Relaxed structures: Pm-3m RuAl(100) on Cm AlGa3N4(010) [wurtzite (11-20)]

13 cells of RuAl(100) on 2 of AlGa3N4(010), with [02-3] along [101]; the film is strained by +2.0% and −4.3% in the plane and +1.7% along its normal. The learned potential PET-MAD placed the film on the substrate, for up to three pairs of terminations. DFT then relaxed up to 6 Å on each side of the interface, with the rest of the substrate held and the rest of the film rigid, and the same atoms of each slab alone.

The strained slab of Pm-3m RuAl(100) alone (52 Al and 52 Ru atoms), relaxed in r2SCAN+rVV10:
104
Lattice="0.0009 10.2742 0 -10.9508 0 0 0 0 24" pbc="T T F"
Ru -5.66 4.435 6.834
Ru -5.539 8.365 6.834
Ru -6.956 0.344 6.922
Ru -0.127 1.271 6.943
Ru -4.237 2.188 6.922
Ru -8.9 2.722 6.877
Ru -2.025 3.645 6.887
Ru -9.948 5.198 6.86
Ru -3.349 5.814 6.925
Ru -7.848 6.989 6.927
Ru -1.232 7.615 6.86
Ru -9.172 9.157 6.886
Ru -2.29 10.086 6.877
Al -4.709 0.084 8.23
Al -6.485 2.446 8.23
Al -7.985 4.789 8.262
Al -1.268 5.596 8.336
Al -9.927 7.213 8.341
Al -3.205 8.013 8.258
Al -8.967 0.826 8.443
Al -2.229 1.705 8.447
Al -10.771 3.291 8.374
Al -5.596 6.401 8.373
Al -0.42 9.518 8.375
Al -3.906 4.021 8.529
Al -7.29 8.787 8.528
Ru -6.825 0.52 9.83
Ru -0.122 1.267 9.842
Ru -4.37 2.011 9.83
Ru -8.574 2.858 9.781
Ru -6.021 4.408 9.817
Ru -10.17 5.219 9.81
Ru -3.458 6.038 9.828
Ru -7.735 6.768 9.828
Ru -1.024 7.588 9.811
Ru -5.172 8.397 9.814
Ru -2.619 9.946 9.779
Ru -1.805 3.665 9.879
Ru -9.389 9.143 9.881
Al -8.954 0.88 11.343
Al -2.24 1.652 11.342
Al -10.641 3.248 11.35
Al -3.926 4.032 11.346
Al -5.596 6.403 11.323
Al -7.266 8.774 11.346
Al -0.553 9.559 11.349
Al -4.737 0.069 11.354
Al -6.457 2.462 11.355
Al -8.114 4.808 11.353
Al -1.357 5.625 11.353
Al -9.836 7.182 11.353
Al -3.08 7.998 11.353
Ru -6.861 0.476 12.834
Ru -0.122 1.266 12.834
Ru -4.334 2.056 12.834
Ru -8.545 2.847 12.834
Ru -1.806 3.637 12.834
Ru -6.018 4.427 12.834
Ru -10.23 5.218 12.834
Ru -3.491 6.008 12.834
Ru -7.703 6.798 12.834
Ru -0.964 7.588 12.834
Ru -5.175 8.379 12.834
Ru -9.387 9.169 12.834
Ru -2.648 9.96 12.834
Al -4.756 0.08 14.308
Al -8.968 0.871 14.308
Al -2.229 1.661 14.308
Al -6.441 2.451 14.308
Al -10.652 3.242 14.308
Al -3.913 4.032 14.308
Al -8.125 4.822 14.308
Al -1.386 5.613 14.308
Al -5.598 6.403 14.308
Al -9.81 7.193 14.308
Al -3.071 7.984 14.308
Al -7.282 8.774 14.308
Al -0.544 9.564 14.308
Ru -6.862 0.475 15.864
Ru -0.123 1.265 15.864
Ru -4.335 2.056 15.864
Ru -8.546 2.846 15.864
Ru -1.807 3.636 15.864
Ru -6.019 4.427 15.864
Ru -10.231 5.217 15.864
Ru -3.492 6.007 15.864
Ru -7.704 6.798 15.864
Ru -0.965 7.588 15.864
Ru -5.176 8.378 15.864
Ru -9.388 9.169 15.864
Ru -2.649 9.959 15.864
Al -4.758 0.083 17.169
Al -8.97 0.874 17.169
Al -2.23 1.664 17.169
Al -6.442 2.454 17.169
Al -10.654 3.245 17.169
Al -3.915 4.035 17.169
Al -8.127 4.825 17.169
Al -1.388 5.616 17.169
Al -5.599 6.406 17.169
Al -9.811 7.196 17.169
Al -3.072 7.987 17.169
Al -7.284 8.777 17.169
Al -0.545 9.567 17.169

The interface (76 Al, 72 Ga, 96 N and 52 Ru atoms), relaxed in r2SCAN+rVV10:
296
Lattice="0.0009 10.2742 0 -10.9508 0 0 0 0 43.2" pbc="T T F"
N -10.074 0.645 6.763
N -4.598 0.645 6.763
N -10.047 5.853 6.805
N -4.572 5.853 6.805
N -8.239 8.364 6.819
N -2.763 8.364 6.819
N -8.195 3.216 6.871
N -2.72 3.216 6.871
Ga -9.868 2.449 7.028
Ga -4.393 2.449 7.028
Ga -8.413 5.029 7.013
Ga -2.938 5.029 7.013
Al -9.858 7.612 7.046
Al -4.383 7.612 7.046
Ga -8.393 10.172 7.015
Ga -2.918 10.172 7.015
Ga -5.501 0.002 8.332
Ga -0.025 0.002 8.332
Ga -5.489 5.155 8.332
Ga -0.014 5.155 8.332
Ga -7.281 7.72 8.343
Ga -1.806 7.72 8.343
N -7.305 0.691 8.372
N -1.829 0.691 8.372
Al -7.286 2.589 8.364
Al -1.81 2.589 8.364
N -5.515 3.203 8.382
N -0.04 3.203 8.382
N -7.301 5.781 8.373
N -1.826 5.781 8.373
N -10.914 8.324 8.397
N -5.439 8.324 8.397
Ga -8.213 0.014 9.989
Ga -2.738 0.014 9.989
N -10.051 0.633 9.952
N -4.576 0.633 9.952
Ga -10.031 2.582 9.989
Ga -4.556 2.582 9.989
N -8.167 3.173 9.97
N -2.692 3.173 9.97
Ga -8.22 5.136 9.983
Ga -2.744 5.136 9.983
N -10.042 5.814 9.957
N -4.567 5.814 9.957
Al -10.029 7.716 9.989
Al -4.553 7.716 9.989
N -8.237 8.336 9.965
N -2.762 8.336 9.965
N -7.292 0.689 11.546
N -1.817 0.689 11.546
Al -7.297 2.587 11.546
Al -1.822 2.587 11.546
N -5.51 3.205 11.546
N -0.035 3.205 11.546
Ga -10.941 5.158 11.546
Ga -5.465 5.158 11.546
N -7.299 5.774 11.546
N -1.823 5.774 11.546
Ga -7.298 7.718 11.546
Ga -1.823 7.718 11.546
N -10.909 8.312 11.546
N -5.434 8.312 11.546
Ga -5.475 10.273 11.546
Ga 0.001 10.273 11.546
Ga -8.204 0.021 13.127
Ga -2.728 0.021 13.127
N -10.037 0.637 13.127
N -4.562 0.637 13.127
Ga -10.037 2.581 13.127
Ga -4.561 2.581 13.127
N -8.172 3.175 13.127
N -2.697 3.175 13.127
Ga -8.213 5.136 13.127
Ga -2.737 5.136 13.127
N -10.03 5.827 13.127
N -4.554 5.827 13.127
Al -10.035 7.724 13.127
Al -4.559 7.724 13.127
N -8.247 8.342 13.127
N -2.772 8.342 13.127
N -7.292 0.689 14.707
N -1.817 0.689 14.707
Al -7.297 2.587 14.707
Al -1.822 2.587 14.707
N -5.51 3.205 14.707
N -0.035 3.205 14.707
Ga -10.941 5.158 14.707
Ga -5.465 5.158 14.707
N -7.299 5.774 14.707
N -1.823 5.774 14.707
Ga -7.298 7.718 14.707
Ga -1.823 7.718 14.707
N -10.909 8.312 14.707
N -5.434 8.312 14.707
Ga -5.475 10.273 14.707
Ga 0.001 10.273 14.707
Ga -8.204 0.021 16.288
Ga -2.728 0.021 16.288
N -10.037 0.637 16.288
N -4.562 0.637 16.288
Ga -10.037 2.581 16.288
Ga -4.561 2.581 16.288
N -8.172 3.175 16.288
N -2.697 3.175 16.288
Ga -8.213 5.136 16.288
Ga -2.737 5.136 16.288
N -10.03 5.827 16.288
N -4.554 5.827 16.288
Al -10.035 7.724 16.288
Al -4.559 7.724 16.288
N -8.247 8.342 16.288
N -2.772 8.342 16.288
N -7.292 0.689 17.869
N -1.817 0.689 17.869
Al -7.297 2.587 17.869
Al -1.822 2.587 17.869
N -5.51 3.205 17.869
N -0.035 3.205 17.869
Ga -10.941 5.158 17.869
Ga -5.465 5.158 17.869
N -7.299 5.774 17.869
N -1.823 5.774 17.869
Ga -7.298 7.718 17.869
Ga -1.823 7.718 17.869
N -10.909 8.312 17.869
N -5.434 8.312 17.869
Ga -5.475 10.273 17.869
Ga 0.001 10.273 17.869
N -10.025 0.636 19.437
N -4.546 0.648 19.438
Ga -10.028 2.575 19.432
N -8.166 3.183 19.434
Ga -8.214 5.141 19.433
Al -10.048 7.713 19.436
N -8.26 8.348 19.438
N -2.785 8.341 19.442
Ga -8.192 0.02 19.454
Ga -2.722 0.015 19.464
Ga -4.549 2.589 19.455
N -2.691 3.173 19.454
Ga -2.744 5.136 19.454
N -10.039 5.812 19.454
N -4.556 5.827 19.452
Al -4.569 7.729 19.455
Ga -5.425 0.028 21.036
N -7.245 0.699 21.015
Al -1.82 2.549 21.026
Al -7.241 2.593 20.981
N -0.039 3.176 21
Ga -0.039 5.122 21.015
Ga -5.452 5.174 21.046
N -7.276 5.814 20.979
Ga -1.886 7.708 21.041
Ga -7.304 7.755 21.019
N -5.45 8.345 21.025
N -0.028 8.297 20.976
Ga 0 10.249 20.997
N -1.815 0.654 21.065
N -5.456 3.221 21.059
N -1.863 5.758 21.055
N -9.97 0.611 22.537
Ga -9.97 2.545 22.528
N -8.165 3.228 22.485
Ga -8.252 5.153 22.482
Al -10.108 7.66 22.509
N -8.373 8.406 22.527
Ga -8.141 0.083 22.627
N -4.5 0.671 22.631
N -10.048 5.793 22.553
N -4.541 5.889 22.629
N -2.837 8.339 22.636
Ga -2.663 0.014 22.738
Ga -4.529 2.627 22.708
N -2.642 3.132 22.651
Ga -2.739 5.089 22.663
Al -4.655 7.779 22.657
Al -7.244 2.805 24.027
N -7.253 0.938 24.144
Al -1.536 2.549 24.088
N -10.748 3.193 24.117
N -7.481 5.8 24.079
Ga -7.662 7.726 24.145
N -0.037 8.103 24.079
N -5.782 8.324 24.109
Ga -10.765 10.04 24.06
Ga -5.51 0.031 24.153
N -1.514 0.686 24.203
N -5.523 3.471 24.156
Ga -10.772 5.154 24.244
Ga -5.58 5.443 24.187
N -1.765 5.572 24.222
Ga -1.946 7.551 24.191
Al -8.105 5.474 25.834
Al -10.012 3.061 25.876
Al -10.656 7.428 25.895
Al -1.742 4.854 26.028
Al -0.969 0.723 26.14
Al -7.367 1.26 26.073
Al -5.53 3.697 26.066
Al -6.076 8.065 26.054
Al -9.083 9.559 26.201
Al -3.916 6.401 26.32
Al -4.714 0.053 26.438
Al -3.23 2.319 26.404
Al -2.441 8.708 26.365
Ru -10.352 5.234 27.012
Ru -7.796 3.443 27.13
Ru -8.474 7.522 27.199
Ru -6.056 5.876 27.323
Ru -1.075 2.809 27.408
Ru -9.573 1.196 27.472
Ru -3.594 4.357 27.622
Ru -1.821 6.727 27.632
Ru -0.232 9.101 27.611
Ru -5.311 1.972 27.721
Ru -6.928 9.833 27.673
Ru -2.728 0.384 27.787
Ru -4.4 8.298 27.781
Al -8.21 5.499 28.805
Al -9.895 3.234 28.887
Al -7.467 1.604 29.032
Al -5.751 4 29.031
Al -1.419 4.726 29.027
Al -10.61 7.076 28.951
Al -9.061 9.462 29.047
Al -0.604 0.839 29.1
Al -4.002 6.291 29.141
Al -6.548 7.81 29.05
Al -4.85 0.011 29.227
Al -3.124 2.402 29.159
Al -2.286 8.665 29.204
Ru -7.825 3.586 30.511
Ru -10.274 5.137 30.504
Ru -8.619 7.463 30.516
Ru -9.473 1.212 30.555
Ru -5.294 2.012 30.61
Ru -1.01 2.796 30.57
Ru -3.576 4.347 30.612
Ru -6.136 5.906 30.561
Ru -1.847 6.684 30.591
Ru -4.436 8.274 30.649
Ru -0.172 9.071 30.589
Ru -6.97 9.869 30.596
Ru -2.713 0.405 30.656
Al -0.625 0.789 32.068
Al -7.364 1.579 32.068
Al -3.152 2.369 32.068
Al -9.891 3.16 32.068
Al -5.679 3.95 32.068
Al -1.467 4.74 32.068
Al -8.206 5.531 32.068
Al -3.994 6.321 32.068
Al -10.733 7.111 32.068
Al -6.521 7.902 32.068
Al -2.309 8.692 32.068
Al -9.048 9.482 32.068
Al -4.836 10.273 32.068
Ru -2.728 0.394 33.574
Ru -9.466 1.185 33.574
Ru -5.255 1.975 33.574
Ru -1.043 2.765 33.574
Ru -7.782 3.555 33.574
Ru -3.57 4.346 33.574
Ru -10.309 5.136 33.574
Ru -6.097 5.926 33.574
Ru -1.885 6.717 33.574
Ru -8.623 7.507 33.574
Ru -4.412 8.297 33.574
Ru -0.2 9.088 33.574
Ru -6.939 9.878 33.574
Al -0.622 0.789 35.063
Al -7.361 1.58 35.063
Al -3.149 2.37 35.063
Al -9.888 3.16 35.063
Al -5.676 3.951 35.063
Al -1.464 4.741 35.063
Al -8.203 5.531 35.063
Al -3.991 6.322 35.063
Al -10.73 7.112 35.063
Al -6.518 7.902 35.063
Al -2.306 8.693 35.063
Al -9.045 9.483 35.063
Al -4.833 10.273 35.063
Ru -2.727 0.395 36.492
Ru -9.466 1.185 36.492
Ru -5.254 1.976 36.492
Ru -1.042 2.766 36.492
Ru -7.781 3.557 36.492
Ru -3.569 4.347 36.492
Ru -10.308 5.137 36.492
Ru -6.096 5.928 36.492
Ru -1.884 6.718 36.492
Ru -8.623 7.508 36.492
Ru -4.411 8.298 36.492
Ru -0.199 9.089 36.492
Ru -6.938 9.879 36.492

The strained slab of Pm-3m RuAl(100) alone (52 Al and 52 Ru atoms), relaxed in r2SCAN+rVV10:
104
Lattice="0.0009 10.2742 0 -10.9508 0 0 0 0 24" pbc="T T F"
Al -0.625 0.784 6.879
Al -7.364 1.575 6.879
Al -3.152 2.365 6.879
Al -9.891 3.155 6.879
Al -5.679 3.946 6.879
Al -1.467 4.736 6.879
Al -8.206 5.526 6.879
Al -3.994 6.317 6.879
Al -10.733 7.107 6.879
Al -6.521 7.897 6.879
Al -2.309 8.688 6.879
Al -9.048 9.478 6.879
Al -4.836 10.268 6.88
Ru -2.731 0.389 8.152
Ru -9.47 1.179 8.152
Ru -5.258 1.97 8.151
Ru -1.046 2.76 8.151
Ru -7.785 3.55 8.151
Ru -3.573 4.341 8.151
Ru -10.312 5.131 8.152
Ru -6.1 5.921 8.151
Ru -1.888 6.712 8.151
Ru -8.627 7.502 8.151
Ru -4.415 8.292 8.152
Ru -0.203 9.083 8.151
Ru -6.942 9.873 8.151
Al -0.625 0.784 9.71
Al -7.364 1.575 9.71
Al -3.152 2.365 9.71
Al -9.891 3.155 9.71
Al -5.679 3.946 9.71
Al -1.467 4.736 9.71
Al -8.206 5.526 9.71
Al -3.994 6.317 9.71
Al -10.733 7.107 9.71
Al -6.521 7.897 9.71
Al -2.309 8.688 9.71
Al -9.048 9.478 9.71
Al -4.836 10.268 9.71
Ru -2.731 0.389 11.215
Ru -9.47 1.179 11.215
Ru -5.258 1.97 11.215
Ru -1.046 2.76 11.215
Ru -7.785 3.55 11.215
Ru -3.573 4.341 11.215
Ru -10.312 5.131 11.215
Ru -6.1 5.921 11.215
Ru -1.888 6.712 11.215
Ru -8.627 7.502 11.215
Ru -4.415 8.292 11.215
Ru -0.203 9.083 11.215
Ru -6.942 9.873 11.215
Al -0.626 0.784 12.702
Al -7.365 1.575 12.702
Al -3.153 2.365 12.702
Al -9.892 3.155 12.702
Al -5.68 3.946 12.702
Al -1.468 4.736 12.702
Al -8.207 5.526 12.702
Al -3.995 6.316 12.702
Al -10.734 7.107 12.702
Al -6.522 7.897 12.702
Al -2.31 8.688 12.702
Al -9.049 9.478 12.702
Al -4.837 10.268 12.702
Ru -2.728 0.39 14.208
Ru -9.467 1.18 14.208
Ru -5.255 1.97 14.208
Ru -1.043 2.761 14.208
Ru -7.782 3.551 14.208
Ru -3.57 4.341 14.208
Ru -10.309 5.132 14.208
Ru -6.097 5.922 14.208
Ru -1.885 6.712 14.208
Ru -8.624 7.503 14.208
Ru -4.412 8.293 14.208
Ru -0.2 9.083 14.208
Ru -6.939 9.874 14.208
Al -0.622 0.785 15.698
Al -7.361 1.575 15.698
Al -3.149 2.365 15.698
Al -9.888 3.156 15.698
Al -5.676 3.946 15.698
Al -1.464 4.736 15.698
Al -8.203 5.527 15.698
Al -3.991 6.317 15.698
Al -10.73 7.107 15.698
Al -6.518 7.898 15.698
Al -2.306 8.688 15.698
Al -9.045 9.478 15.698
Al -4.833 10.269 15.698
Ru -2.727 0.391 17.127
Ru -9.466 1.181 17.127
Ru -5.254 1.971 17.127
Ru -1.042 2.762 17.127
Ru -7.781 3.552 17.127
Ru -3.569 4.342 17.127
Ru -10.308 5.133 17.127
Ru -6.096 5.923 17.127
Ru -1.884 6.713 17.127
Ru -8.623 7.504 17.127
Ru -4.411 8.294 17.127
Ru -0.199 9.084 17.127
Ru -6.938 9.875 17.127
